Relaxed point defects in SbCa2Ag3O6 (C2/m)

Each is one defect in a periodic cell, named by the atoms that it adds and removes. Nearby atoms may have rearranged, and its site needn't be the most stable one. Unless it was free, the lattice is the bulk crystal's, which may come from another functional.

O in place of one Sb atom (Ag12Ca8O25Sb3, charge -3), relaxed in r2SCAN:
48
Lattice="-4.9285 5.097 6.2699 -4.9285 -5.097 6.2699 6.7694 5.097 6.1775" pbc="T T T"
Ag -1.163 1.634 3.291
O -3.76 3.021 4.923
O -1.215 -1.561 5.24
O 1.816 3.629 5.19
O -3.708 -0.124 5.256
O -1.097 1.356 5.306
Ca 0.922 1.716 6.249
Ca -2.055 3.369 6.238
Sb -2.019 -0.078 6.291
Ca -4.91 1.769 6.27
Ca 3.977 3.487 6.266
Ca -5 -1.693 6.425
O -0.277 -0.102 7.311
O 0.158 3.616 7.287
O 2.645 5.136 7.283
O -2.838 -1.56 7.362
O -2.822 1.388 7.362
O -2.766 5.037 7.432
Ag 0.013 0.01 9.325
Ag 2.801 1.402 9.285
Ag -0.087 3.696 9.335
Ag -0.072 6.641 9.302
Ag -2.978 -1.559 9.412
Ag -5.977 0.029 9.379
Ag -2.981 1.411 9.392
Ag -2.841 5.137 9.38
Ag 2.894 5.152 9.362
Ag -6.103 3.425 9.463
O 2.351 1.49 11.32
O -5.669 -0.013 11.432
O 0.265 0.303 11.353
O -3.122 1.466 11.431
O -0.277 3.689 11.389
O -2.822 5.18 11.418
O -0.28 6.647 11.36
O 1.661 0.292 11.788
Ca -4.025 3.397 12.359
Sb -1.101 5.179 12.437
Sb -3.983 0.005 12.498
Ca -7.026 1.585 12.538
Ca -1.059 1.802 12.619
O -2.034 3.743 13.445
O -4.807 1.514 13.506
O 0.567 5.161 13.493
O -1.934 6.644 13.504
O 0.814 8.317 13.699
O 0.682 2.044 13.827
Ag -1.976 3.446 15.468

O in place of one Sb atom (Ag12Ca8O25Sb3, charge -5), loosely relaxed in r2SCAN:
48
Lattice="-4.9285 5.097 6.2699 -4.9285 -5.097 6.2699 6.7694 5.097 6.1775" pbc="T T T"
Ag -1.223 1.645 3.282
O -3.628 -2.761 4.801
O -3.901 3.097 4.99
O 1.692 3.569 5.184
O -1.127 -1.485 5.286
O -3.72 -0.017 5.281
O -1.148 1.409 5.292
O -4.238 -3.823 5.66
Ca 0.893 1.662 6.199
Ca -2.113 3.381 6.192
Ca 3.915 3.405 6.212
Sb 0.896 5.056 6.243
Sb -2.032 -0.043 6.292
Ca -4.95 1.751 6.313
Ca -4.964 -1.816 6.37
O -0.28 -0.029 7.29
O 0.117 3.542 7.271
O 2.577 5.057 7.306
O -2.826 -1.508 7.384
O -2.832 1.422 7.381
O -2.639 4.949 7.545
Ag 3.095 1.766 9.083
Ag -0.276 -0.025 9.311
Ag -0.126 3.57 9.316
Ag -0.07 6.525 9.342
Ag -3.007 -1.481 9.422
Ag -5.987 -0.049 9.389
Ag -3.021 1.478 9.424
Ag 2.86 5.104 9.379
Ag -6.043 3.453 9.513
Ag -2.835 4.973 9.459
O -0.419 -0.04 11.242
O -5.718 -0.022 11.449
O -0.272 3.585 11.371
O -0.28 6.51 11.375
O -3.245 1.464 11.471
O -2.852 5.028 11.469
Sb -1.095 5.042 12.444
Ca -1.031 1.62 12.483
Ca -4.037 3.347 12.538
Ca -7.049 1.589 12.603
O -2 6.514 13.395
O -1.989 3.617 13.474
O 0.57 5.074 13.5
O -4.831 1.448 13.57
O 0.611 1.981 13.82
O 0.726 8.236 13.754
Ag -1.978 3.408 15.509

O in place of one Sb atom (Ag12Ca8O25Sb3, charge -2, atomic moments summing to 0.9 μB), loosely relaxed in r2SCAN:
48
Lattice="-4.9285 5.097 6.2699 -4.9285 -5.097 6.2699 6.7694 5.097 6.1775" pbc="T T T"
Ag -1.278 1.683 3.303
O -3.766 3.164 4.942
O -1.222 -1.536 5.221
O -3.725 -0.093 5.244
O 1.816 3.629 5.182
O -1.133 1.391 5.3
Ca 0.928 1.711 6.229
Sb -2.03 -0.068 6.287
Ca -4.919 1.758 6.272
Ca -2.024 3.385 6.332
Ca 3.962 3.465 6.268
Ca -4.996 -1.704 6.426
O -0.287 -0.08 7.297
O 0.172 3.609 7.292
O 2.651 5.135 7.274
O -2.843 -1.553 7.351
O -2.843 1.394 7.358
O -2.791 5.065 7.446
Ag 0.002 0.036 9.31
Ag 2.805 1.376 9.285
Ag -0.062 3.676 9.339
Ag 2.87 5.1 9.348
Ag -0.093 6.607 9.302
Ag -2.966 -1.538 9.404
Ag -5.954 0.048 9.388
Ag -2.998 1.419 9.388
Ag -6.098 3.456 9.445
Ag -2.838 5.133 9.394
O 0.282 0.262 11.343
O 2.357 1.45 11.319
O -5.678 -0.025 11.442
O -3.139 1.47 11.425
O -0.256 3.68 11.39
O -2.811 5.158 11.428
O -0.271 6.636 11.361
O 1.666 0.272 11.809
Ca -4.031 3.399 12.373
Sb -1.089 5.165 12.438
Sb -3.982 0.003 12.494
Ca -7.005 1.598 12.54
Ca -1.072 1.784 12.548
O -4.807 1.508 13.513
O -2.013 3.716 13.453
O 0.579 5.152 13.503
O -1.927 6.624 13.512
O 0.839 8.333 13.684
O 0.635 2.034 13.843
Ag -1.838 3.387 15.453

O in place of one Sb atom (Ag12Ca8O25Sb3, charge -4, atomic moments summing to 0.9 μB), loosely relaxed in r2SCAN:
48
Lattice="-4.9285 5.097 6.2699 -4.9285 -5.097 6.2699 6.7694 5.097 6.1775" pbc="T T T"
Ag -1.251 1.639 3.244
O -3.71 -2.875 4.883
O -3.867 3.135 4.974
O 1.683 3.575 5.182
O -1.16 -1.513 5.28
O -3.723 -0.028 5.258
O -1.147 1.402 5.254
O -4.304 -3.874 5.751
Ca 0.895 1.666 6.201
Ca -2.085 3.375 6.213
Ca 3.905 3.408 6.192
Sb 0.898 5.064 6.242
Sb -2.03 -0.04 6.279
Ca -4.947 1.776 6.297
Ca -4.965 -1.721 6.408
O -0.284 -0.03 7.265
O 0.118 3.553 7.279
O 2.588 5.072 7.292
O -2.836 -1.493 7.386
O -2.837 1.424 7.359
O -2.682 4.953 7.541
Ag 3.088 1.726 9.125
Ag -0.276 -0.024 9.286
Ag -0.099 3.577 9.325
Ag -3.004 -1.459 9.424
Ag -5.979 0 9.41
Ag -3.025 1.481 9.406
Ag 2.845 5.089 9.361
Ag -0.069 6.525 9.35
Ag -6.097 3.417 9.512
Ag -2.836 4.959 9.462
O -0.388 -0.05 11.218
O -0.24 3.604 11.38
O -0.273 6.516 11.382
O -5.731 -0.003 11.468
O -3.247 1.466 11.455
O -2.841 5.031 11.47
Ca -1.035 1.616 12.414
Sb -1.093 5.053 12.448
Ca -4.032 3.35 12.525
Ca -7.025 1.603 12.671
O -1.998 6.515 13.42
O -1.96 3.596 13.464
O 0.568 5.096 13.524
O -4.823 1.456 13.579
O 0.664 1.941 13.77
O 0.719 8.256 13.753
Ag -1.898 3.373 15.49

Ag in place of one O atom (Ag13Ca8O23Sb4, charge +1), loosely relaxed in r2SCAN:
48
Lattice="-4.9285 5.097 6.2699 -4.9285 -5.097 6.2699 6.7694 5.097 6.1775" pbc="T T T"
Ag -0.871 1.359 3.111
O 1.644 3.564 5.141
O -1.235 -1.565 5.185
O -3.696 -0.007 5.163
O -1.043 1.344 5.164
O -3.983 -3.729 5.3
Ca -1.916 3.288 5.877
Ca 3.783 3.354 6.108
Sb -2.004 -0.046 6.228
Sb 6.698 5.041 6.179
Ca 0.921 1.669 6.469
O -2.785 1.51 7.241
O -0.038 3.659 7.242
O 2.595 5.033 7.234
O -2.92 -1.454 7.32
O -0.32 -0.12 7.301
Ag -3.502 4.011 8.431
Ag -0.096 -0.13 9.342
Ag -2.924 1.432 9.311
Ag -0.354 3.696 9.302
Ag 2.836 5.071 9.288
Ag 0.099 6.61 9.336
Ag -3.134 -1.366 9.363
Ag -5.935 0.069 9.361
Ag 3.014 1.425 9.406
Ag -6.189 3.463 9.384
Ag -2.661 6.169 9.553
O 0.118 -0.012 11.388
O -5.754 0.086 11.422
O -3.155 1.421 11.36
O -0.327 3.601 11.382
O -0.243 6.541 11.382
O 2.659 8.675 11.393
O -2.802 5.184 11.502
Ca -3.991 3.397 12.345
Ca 1.812 3.354 12.339
Ca 1.828 6.736 12.446
Sb -4.039 -0.005 12.47
Ca -1.119 1.684 12.504
Sb -1.095 5.079 12.493
Ca -6.898 1.72 12.635
O -4.771 1.514 13.535
O 0.989 1.462 13.497
O -1.959 3.601 13.54
O 0.639 5.024 13.49
O 0.885 8.618 13.499
O -1.837 6.579 13.61
Ag -2.186 3.586 15.586

Ag in place of one O atom (Ag13Ca8O23Sb4, charge +3), loosely relaxed in r2SCAN:
48
Lattice="-4.9285 5.097 6.2699 -4.9285 -5.097 6.2699 6.7694 5.097 6.1775" pbc="T T T"
Ag -0.912 1.411 3.089
O 1.812 3.475 5.017
O -1.141 -1.54 5.144
O -3.652 0 5.149
O -1.07 1.429 5.164
Sb 1.065 4.92 6.03
Ca -1.973 3.367 6.147
Sb -1.947 -0.029 6.203
Ca 3.946 3.367 6.23
Ca 0.938 1.654 6.334
Ca -4.828 1.669 6.416
O -2.849 -1.5 7.231
O -3.191 5.046 7.219
O 2.633 5.08 7.225
O -5.719 -3.652 7.287
O -0.245 -0.142 7.262
O -2.711 1.456 7.318
O -5.698 3.597 7.317
O 0.118 3.732 7.26
Ag -3.24 -1.346 9.219
Ag -0.07 -0.282 9.318
Ag 2.915 1.515 9.274
Ag -0.023 3.936 9.312
Ag 3.058 4.812 9.268
Ag -3.104 4.945 9.276
Ag -5.912 0.119 9.397
Ag -2.987 1.513 9.368
Ag -5.883 3.564 9.362
Ag 1.261 6.776 9.566
Ag -1.395 6.999 9.607
O 2.649 1.46 11.301
O -0.254 3.653 11.338
O -2.725 5.204 11.321
O 2.686 8.681 11.293
O 0.126 -0.047 11.364
O -0.127 6.573 11.372
O -5.631 0.109 11.49
O -3.19 1.466 11.474
Ca -3.919 3.507 12.244
Ca -7.044 1.702 12.38
Ca 1.832 3.389 12.364
Sb -1.027 5.108 12.44
Ca -1.022 1.711 12.453
O -1.926 3.645 13.463
O 0.65 5.069 13.519
O -1.862 6.576 13.498
Ag -2.003 3.765 15.517
Sb -3.081 5.066 18.65

Ag in place of one O atom (Ag13Ca8O23Sb4, charge -1), loosely relaxed in r2SCAN:
48
Lattice="-4.9285 5.097 6.2699 -4.9285 -5.097 6.2699 6.7694 5.097 6.1775" pbc="T T T"
Ag -0.95 1.467 3.041
O -3.671 0.044 5.125
O -1.112 1.471 5.093
O -4.001 -3.624 5.212
O -1.207 -1.541 5.16
O 1.704 3.71 5.171
Ca -1.964 3.418 6.102
Ca 3.893 3.386 6.12
Sb -1.973 0.027 6.194
Ca -4.9 1.69 6.254
Ca 0.931 1.737 6.282
O -0.28 0 7.194
O -2.791 1.538 7.225
O 2.882 5.055 7.233
O -2.919 -1.365 7.256
O -5.74 3.599 7.304
O 0.026 3.563 7.28
O -3.237 5.008 7.274
Ag 0.817 6.747 8.512
Ag -3.199 -1.236 9.338
Ag -0.134 -0.943 9.259
Ag 2.958 1.462 9.343
Ag -2.95 1.633 9.282
Ag -0.186 3.791 9.306
Ag -3.156 4.776 9.339
Ag 3.052 5.121 9.256
Ag -5.941 0.056 9.429
Ag -5.952 3.557 9.363
Ag -1.493 6.857 9.662
O 0.195 0.002 11.311
O -3.124 1.575 11.32
O 2.683 8.692 11.32
O -0.238 3.655 11.368
O -2.756 5.167 11.381
O -5.772 0.145 11.472
O -0.184 6.515 11.492
Ca -1.037 1.681 12.335
Ca 1.852 3.409 12.328
Ca -3.972 3.481 12.295
Sb -3.991 0.077 12.549
Sb -1.036 5.093 12.502
Ca -6.975 1.731 12.681
O 1.053 1.492 13.435
O -1.921 3.591 13.463
O 0.669 5.018 13.559
O -1.911 6.555 13.561
Ag -2.112 3.583 15.528
Sb -3.084 5.075 18.651

Ag in place of one O atom (Ag13Ca8O23Sb4, charge +2, atomic moments summing to 0.7 μB), loosely relaxed in r2SCAN:
48
Lattice="-4.9285 5.097 6.2699 -4.9285 -5.097 6.2699 6.7694 5.097 6.1775" pbc="T T T"
Ag -0.751 1.291 3.103
O -1.026 1.331 5.144
O -1.246 -1.568 5.177
O -3.695 0.006 5.163
O -4.101 3.61 5.233
O 1.637 3.551 5.152
O -3.979 -3.742 5.302
Ca -1.893 3.274 5.837
Ca 3.77 3.348 6.134
Sb -2.002 -0.044 6.221
Ca -4.929 1.637 6.272
Ca 0.917 1.667 6.491
O -2.766 1.527 7.237
O -0.07 3.665 7.246
O 2.588 5.026 7.245
O -5.731 -3.672 7.309
O -2.923 -1.449 7.321
O -0.324 -0.129 7.285
Ag -3.543 3.964 8.563
Ag -0.157 -0.148 9.314
Ag -2.898 1.402 9.312
Ag -0.441 3.713 9.294
Ag 2.828 5.073 9.292
Ag 0.109 6.617 9.339
Ag -3.151 -1.372 9.366
Ag -5.923 0.081 9.357
Ag -6.217 3.471 9.382
Ag -2.631 6.182 9.602
O 0.038 -0.008 11.356
O -5.754 0.093 11.417
O -3.151 1.413 11.361
O -0.332 3.6 11.375
O -0.241 6.552 11.386
O -2.803 5.176 11.498
Sb 1.696 -0.041 12.339
Ca -3.995 3.393 12.343
Ca 1.818 3.371 12.333
Sb -4.043 -0.006 12.472
Ca -1.143 1.698 12.529
Sb -1.087 5.079 12.494
Ca -6.882 1.736 12.625
O -4.773 1.513 13.542
O -1.961 3.612 13.544
O 0.646 5.027 13.488
O 0.982 8.677 13.504
O -1.829 6.578 13.609
Ag -2.191 3.609 15.586
Ag -1.877 6.522 15.671

Ag in place of one Sb atom (Ag13Ca8O24Sb3, charge -4), relaxed in r2SCAN:
48
Lattice="-4.9285 5.097 6.2699 -4.9285 -5.097 6.2699 6.7694 5.097 6.1775" pbc="T T T"
Ag -0.001 0 0.001
Ag -1.147 1.645 3.214
O -3.92 -3.255 5.039
O -3.88 3.211 5.016
O -1.135 -1.463 5.243
O -3.687 -0.008 5.239
O 1.727 3.604 5.179
O -1.123 1.449 5.256
Ca 0.922 1.705 6.235
Ca -2.063 3.418 6.231
Ca 3.907 3.429 6.224
Sb 0.92 5.098 6.225
Ca -4.932 -1.744 6.278
Sb -2.003 -0.007 6.272
O -0.268 -0.01 7.283
O -2.817 1.458 7.35
O 0.115 3.606 7.276
O 2.602 5.101 7.287
O -2.815 -1.473 7.351
O -2.827 5.094 7.434
Ag -0.241 -0.003 9.321
Ag 2.976 1.643 9.254
Ag -0.077 3.626 9.325
Ag 2.878 5.092 9.349
Ag -0.091 6.583 9.321
Ag -3 -1.485 9.399
Ag -5.967 0.004 9.372
Ag -3.01 1.471 9.394
Ag -2.85 5.104 9.399
Ag -6.066 3.459 9.466
O -0.262 0.009 11.285
O -5.69 -0.003 11.433
O -3.203 1.492 11.443
O -0.271 3.641 11.37
O -2.82 5.109 11.436
O -0.275 6.57 11.369
Sb -1.087 5.104 12.45
Ca 1.842 6.842 12.443
Ca -6.996 1.67 12.493
Ca -1.026 1.682 12.491
Ca -4.009 3.393 12.484
O -4.816 1.494 13.541
O -1.966 3.65 13.466
O 0.598 5.107 13.481
O -1.953 6.563 13.476
O 0.791 1.888 13.706
O 0.83 8.356 13.68
Ag -1.943 3.454 15.507

Ag in place of one Sb atom (Ag13Ca8O24Sb3, charge -3, atomic moments summing to 0.9 μB), relaxed in r2SCAN:
48
Lattice="-4.9285 5.097 6.2699 -4.9285 -5.097 6.2699 6.7694 5.097 6.1775" pbc="T T T"
Ag -0.001 0.001 0.001
Ag -1.138 1.657 3.23
O -3.866 3.197 4.998
O -4.032 -3.451 5.14
O -1.16 -1.481 5.193
O -3.688 -0.037 5.229
O 1.744 3.605 5.184
O -1.111 1.435 5.268
Ca -2.054 3.395 6.225
Ca 3.9 3.442 6.227
Sb 0.919 5.098 6.225
Ca -4.943 -1.735 6.3
Sb -1.998 -0.025 6.266
Ca 0.924 1.705 6.274
O -2.811 -1.501 7.338
O -0.274 -0.045 7.297
O -2.823 1.437 7.344
O 0.101 3.62 7.288
O 2.606 5.109 7.285
O -2.975 5.08 7.383
Ag -0.166 -0.027 9.346
Ag 2.883 1.476 9.32
Ag -0.085 3.664 9.334
Ag 2.878 5.14 9.344
Ag -0.091 6.612 9.326
Ag -2.997 -1.514 9.395
Ag -5.966 -0.042 9.376
Ag -3.004 1.435 9.386
Ag -5.972 3.622 9.399
Ag -2.923 5.125 9.374
O -0.114 0.019 11.337
O -5.695 -0.011 11.435
O -3.191 1.478 11.433
O -0.266 3.662 11.376
O -2.815 5.143 11.422
O -0.278 6.6 11.381
Ca -4.013 3.393 12.446
Ca 1.855 6.834 12.42
Ca -6.99 1.657 12.493
Ca -1.035 1.704 12.495
Sb -1.091 5.125 12.453
O -4.833 1.494 13.536
O -1.978 3.664 13.452
O 0.599 5.136 13.491
O -1.93 6.58 13.527
O 0.943 8.549 13.58
O 0.777 1.901 13.722
Ag -1.951 3.442 15.49

Ca in place of one O atom (Ag12Ca9O23Sb4, charge +2), relaxed in r2SCAN:
48
Lattice="-4.9285 5.097 6.2699 -4.9285 -5.097 6.2699 6.7694 5.097 6.1775" pbc="T T T"
Ag -1.291 -1.162 3.151
Ag -1.059 1.629 3.183
O -3.663 0.013 5.131
O 1.785 3.679 5.13
O -1.146 -1.35 5.204
O -3.963 3.706 5.207
O -4.038 -3.604 5.286
O -1.182 1.557 5.254
Ca 0.954 1.752 6.206
Ca -4.923 -1.657 6.27
Sb -2.019 0.072 6.298
Ca -1.96 3.422 6.286
Ca 3.856 3.438 6.296
Sb -4.824 5.109 6.46
O 0.126 3.727 7.249
O 2.612 5.254 7.169
O -2.847 -1.421 7.32
O -0.312 0.078 7.383
O -2.966 1.507 7.376
O -5.666 3.399 7.463
Ca -4.63 1.594 8.939
Ag -3.235 5.183 9.081
Ag 2.825 5.233 9.241
Ag -0.144 6.702 9.234
Ag 0.006 3.824 9.3
Ag -2.945 -1.416 9.366
Ag -6.313 -0.602 9.369
Ag 0.131 -0.18 9.434
Ag 2.878 1.444 9.375
Ag -1.788 1.72 9.379
O -3.337 1.535 11.096
O -0.205 3.712 11.347
O -2.776 5.157 11.288
O -0.333 6.674 11.304
O -5.77 0.031 11.364
O 0.273 -0.063 11.533
Ca 1.814 6.857 11.988
Sb -4.011 0.088 12.37
Ca -6.885 1.833 12.411
Ca -1.032 1.752 12.409
Ca -3.964 3.493 12.436
Sb -1.093 5.176 12.4
O -4.83 1.568 13.441
O -1.879 3.668 13.487
O 0.664 5.255 13.493
O 0.945 1.559 13.582
O -1.925 6.583 13.554
Ag -2.152 3.608 15.563

Ca in place of one O atom (Ag12Ca9O23Sb4, charge +4), loosely relaxed in r2SCAN:
48
Lattice="-4.9285 5.097 6.2699 -4.9285 -5.097 6.2699 6.7694 5.097 6.1775" pbc="T T T"
Ag -2.059 -1.678 2.964
Ag -0.856 1.428 3.022
O -0.997 -1.429 5.031
O 1.666 3.639 5.005
O -3.645 0.04 5.058
O -1.006 1.403 5.059
O -3.988 -3.785 5.253
O -4.087 3.614 5.258
Ca -1.899 3.288 5.93
Sb -1.945 0.002 6.131
Ca 3.675 3.334 6.077
Ca -4.882 1.672 6.314
Ca 0.913 1.688 6.368
O 2.576 5.127 7.139
O -2.83 -1.473 7.158
O -2.729 1.495 7.197
O 0.023 3.657 7.177
O -0.324 -0.008 7.305
O -5.212 3.767 7.682
Ag -3.171 -1.326 9.193
Ag -0.19 3.648 9.234
Ag 2.735 5.268 9.204
Ag -0.14 -0.114 9.342
Ag -5.95 0.014 9.29
Ag -2.679 1.348 9.275
Ag 0.053 6.543 9.325
Ag -2.635 6.348 9.753
Ca -4.141 3.714 9.883
O -5.763 0.046 11.335
O -3.292 1.614 11.3
O -0.273 3.599 11.298
O 0.042 -0.141 11.408
O -2.833 4.96 11.42
O -0.27 6.563 11.372
Ca -6.822 1.818 12.309
Ca 1.862 3.389 12.266
Sb -4.062 0.032 12.379
Sb 1.708 -0.048 12.357
Ca -1.117 1.709 12.365
Sb -1.047 5.036 12.439
Ca -3.945 3.378 12.944
O 1.056 1.466 13.422
O 0.682 5.046 13.425
O -4.907 1.433 13.533
O -1.877 6.514 13.536
O -1.79 3.571 13.582
Ag -2.008 3.541 15.632
Ag -2.014 6.384 15.597

Ca in place of one O atom (Ag12Ca9O23Sb4, charge +3, atomic moments summing to 0.6 μB), loosely relaxed in r2SCAN:
48
Lattice="-4.9285 5.097 6.2699 -4.9285 -5.097 6.2699 6.7694 5.097 6.1775" pbc="T T T"
Ag -2.134 -1.703 2.978
Ag -0.893 1.497 3.052
O 1.736 3.657 5.03
O -1 -1.423 5.058
O -3.646 0.047 5.085
O -1.05 1.441 5.091
O -4.02 -3.722 5.205
O -4.059 3.616 5.277
Ca -1.906 3.32 6.038
Ca 3.755 3.36 6.108
Sb -1.943 0.009 6.157
Ca 0.946 1.695 6.245
Sb 6.729 5.077 6.186
Ca -4.902 1.68 6.306
O -2.81 -1.476 7.173
O -2.755 1.486 7.23
O 0.081 3.643 7.18
O 2.598 5.15 7.156
O -0.302 0.038 7.32
O -5.424 3.666 7.668
Ag -3.094 -1.427 9.226
Ag -0.153 3.641 9.234
Ag 2.737 5.314 9.228
Ag -5.954 -0.013 9.296
Ag -2.695 1.296 9.297
Ag 2.842 1.306 9.299
Ag 0.031 6.56 9.32
Ag -0.065 -0.048 9.37
Ag -2.678 6.082 9.412
Ca -4.215 3.657 9.835
O -5.743 0.028 11.345
O -3.287 1.62 11.307
O -0.262 3.607 11.298
O 0.138 -0.109 11.442
O -2.833 4.959 11.361
O -0.27 6.568 11.364
Ca -6.845 1.793 12.32
Ca 1.864 3.402 12.292
Sb -4.033 0.031 12.382
Ca -1.093 1.714 12.363
Sb -1.068 5.045 12.414
Ca -3.952 3.399 12.93
O 0.655 5.056 13.426
O -4.89 1.437 13.524
O 1.024 1.51 13.456
O -1.902 6.517 13.507
O -1.805 3.582 13.576
Ag -1.993 3.546 15.644

Ca in place of one Sb atom (Ag12Ca9O24Sb3, charge -3), relaxed in r2SCAN:
48
Lattice="-4.9285 5.097 6.2699 -4.9285 -5.097 6.2699 6.7694 5.097 6.1775" pbc="T T T"
Ca -0.001 0.001 0.001
Ag -1.109 1.585 3.148
O -3.946 -3.346 5.112
O -3.944 3.348 5.111
O -1.131 -1.454 5.207
O -3.688 0.001 5.214
O -1.131 1.457 5.209
O 1.719 3.607 5.164
Sb -1.996 0 6.249
Ca 0.92 1.701 6.226
Ca -2.025 3.405 6.239
Ca 3.865 3.407 6.211
Sb 0.92 5.098 6.225
Ca -4.93 -1.719 6.271
Ca -4.929 1.721 6.271
O -2.813 -1.462 7.331
O -0.279 0 7.286
O -2.814 1.462 7.332
O 0.121 3.606 7.287
O 2.605 5.098 7.279
O -2.905 5.098 7.393
Ag -0.233 0.001 9.34
Ag 2.948 1.582 9.303
Ag -0.086 3.625 9.339
Ag 2.867 5.099 9.333
Ag -0.084 6.569 9.339
Ag -3.005 -1.471 9.381
Ag -5.956 -0.003 9.386
Ag -3.003 1.473 9.382
Ag -6.038 3.517 9.416
Ag -2.855 5.101 9.38
O -0.184 0.003 11.327
O -5.694 0 11.441
O -3.21 1.492 11.434
O -0.276 3.636 11.389
O -2.81 5.099 11.434
O -0.275 6.561 11.389
Ca -6.954 1.692 12.507
Ca -1.064 1.693 12.482
Ca -4.009 3.398 12.494
Sb -1.094 5.099 12.471
O -1.959 3.643 13.511
O 0.599 5.098 13.506
O -1.958 6.554 13.513
O -4.808 1.492 13.556
O 0.855 1.751 13.609
O 0.856 8.443 13.608
Ag -1.98 3.515 15.572

Ca in place of one Sb atom (Ag12Ca9O24Sb3, charge -2, atomic moments summing to 0.9 μB), relaxed in r2SCAN:
48
Lattice="-4.9285 5.097 6.2699 -4.9285 -5.097 6.2699 6.7694 5.097 6.1775" pbc="T T T"
Ca -0.001 0.001 0.001
Ag -1.178 1.538 3.139
O -3.933 -3.355 5.095
O -3.933 3.358 5.095
O -1.147 -1.453 5.186
O -3.7 0.001 5.205
O -1.147 1.454 5.186
O 1.71 3.606 5.155
Sb -2.008 0.001 6.245
Ca 0.92 1.699 6.225
Ca 3.854 3.411 6.177
Sb 0.92 5.098 6.225
Ca -4.93 -1.716 6.271
Ca -4.929 1.718 6.271
Ca -2.014 3.409 6.272
O -2.821 -1.463 7.326
O -0.291 0 7.272
O -2.82 1.463 7.327
O 0.13 3.605 7.294
O 2.612 5.097 7.271
O -2.924 5.096 7.407
Ag -0.242 0 9.327
Ag 3.016 1.54 9.311
Ag -0.082 3.632 9.343
Ag 2.848 5.098 9.326
Ag -0.081 6.563 9.344
Ag -3.009 -1.464 9.376
Ag -5.937 0 9.394
Ag -3.008 1.467 9.377
Ag -6.105 3.559 9.409
Ag -2.848 5.099 9.392
O -0.165 0.003 11.313
O -5.701 0.001 11.449
O -3.218 1.494 11.425
O -0.27 3.636 11.393
O -2.798 5.099 11.448
O -0.269 6.561 11.394
Ca -1.075 1.689 12.448
Ca -6.943 1.687 12.543
Ca -4.009 3.399 12.495
Sb -1.081 5.099 12.475
O -1.942 3.645 13.534
O 0.611 5.098 13.515
O -1.942 6.552 13.534
O -4.799 1.493 13.564
O 0.844 1.741 13.625
O 0.844 8.454 13.625
Ag -1.912 3.561 15.581

Sb in place of one O atom (Ag12Ca8O23Sb5, charge +1, atomic moments summing to 1.4 μB), loosely relaxed in r2SCAN:
48
Lattice="-4.9285 5.097 6.2699 -4.9285 -5.097 6.2699 6.7694 5.097 6.1775" pbc="T T T"
Ag -0.929 1.395 3.072
O -1.073 1.428 5.126
O 1.792 3.645 5.117
O -4.028 -3.644 5.207
O -1.152 -1.548 5.185
O -3.627 -0.018 5.166
O -4.047 3.589 5.151
Ca -1.924 3.387 6.101
Ca -4.889 -1.71 6.227
Sb -1.938 -0.004 6.221
Ca 3.943 3.355 6.238
Sb -4.877 5.046 6.232
Ca -4.85 1.673 6.263
Ca 0.971 1.703 6.265
O -0.223 -0.054 7.235
O 0.129 3.595 7.247
O 2.836 5.056 7.202
O -5.689 -3.657 7.291
O -2.832 -1.428 7.311
O -2.732 1.507 7.269
O -5.681 3.579 7.338
O -3.166 4.999 7.263
Sb 0.686 6.697 8.605
Ag -3.15 -1.205 9.328
Ag -0.018 -0.138 9.301
Ag 2.917 1.418 9.339
Ag -2.952 1.607 9.324
Ag -0.078 3.816 9.299
Ag -3.127 4.7 9.31
Ag 3.009 5.109 9.273
Ag -5.888 0.117 9.436
Ag -5.913 3.546 9.39
Ag -1.629 6.848 9.771
O -2.704 5.17 11.34
O 0.197 -0.06 11.363
O -3.113 1.515 11.392
O -0.185 3.658 11.365
O -5.657 0.143 11.502
O -0.182 6.559 11.481
Ca -3.913 3.49 12.262
Ca -0.98 1.692 12.362
Sb -3.904 0.003 12.486
Sb -0.995 5.092 12.499
Ca -6.97 1.707 12.572
O -1.88 3.596 13.444
O 0.701 5.053 13.562
O -1.896 6.528 13.562
Ag -2.123 3.579 15.519

Sb in place of one O atom (Ag12Ca8O23Sb5, charge +3), loosely relaxed in r2SCAN:
48
Lattice="-4.9285 5.097 6.2699 -4.9285 -5.097 6.2699 6.7694 5.097 6.1775" pbc="T T T"
Ag -1.293 1.409 3.092
O -1.235 -1.498 5.115
O -1.267 1.485 5.18
O 1.828 3.591 5.164
O -3.776 -0.125 5.28
O -4.026 3.658 5.254
Sb -2.043 -0.024 6.247
Ca 0.857 1.684 6.173
Ca 3.882 3.337 6.248
Sb 6.714 5.068 6.176
Ca -2.043 3.397 6.427
Ca -4.986 -1.716 6.544
O -0.296 -0.042 7.217
O -2.786 -1.537 7.338
O -2.882 1.436 7.328
O -5.742 3.554 7.327
O 0.169 3.683 7.32
O -3.273 5.217 7.318
O 2.637 5.293 7.269
Sb 2.282 6.954 8.536
Ag -0.329 6.761 9.104
Ag -0.053 -0.231 9.257
Ag -3.112 1.394 9.346
Ag 2.633 1.491 9.321
Ag -2.976 5.293 9.337
Ag -2.813 -1.578 9.378
Ag -5.82 0.305 9.434
Ag -5.904 3.567 9.354
Ag 0.038 3.817 9.375
Ag 3.024 4.318 9.436
O 0.136 -0.182 11.311
O -3.272 1.475 11.417
O 2.483 1.534 11.372
O -0.196 3.709 11.42
O -2.778 5.114 11.39
O -0.289 6.594 11.358
O -5.729 0.074 11.529
Ca -0.992 1.676 11.955
Ca -7.113 1.733 12.348
Ca -4.059 3.481 12.25
Ca 1.839 6.779 12.346
Sb -3.976 -0.079 12.385
Sb -1.087 5.155 12.422
O 0.797 1.384 13.467
O -2.038 3.332 13.483
O 0.519 5.147 13.598
O -2.021 6.503 13.554
Ag -1.36 4.035 15.758
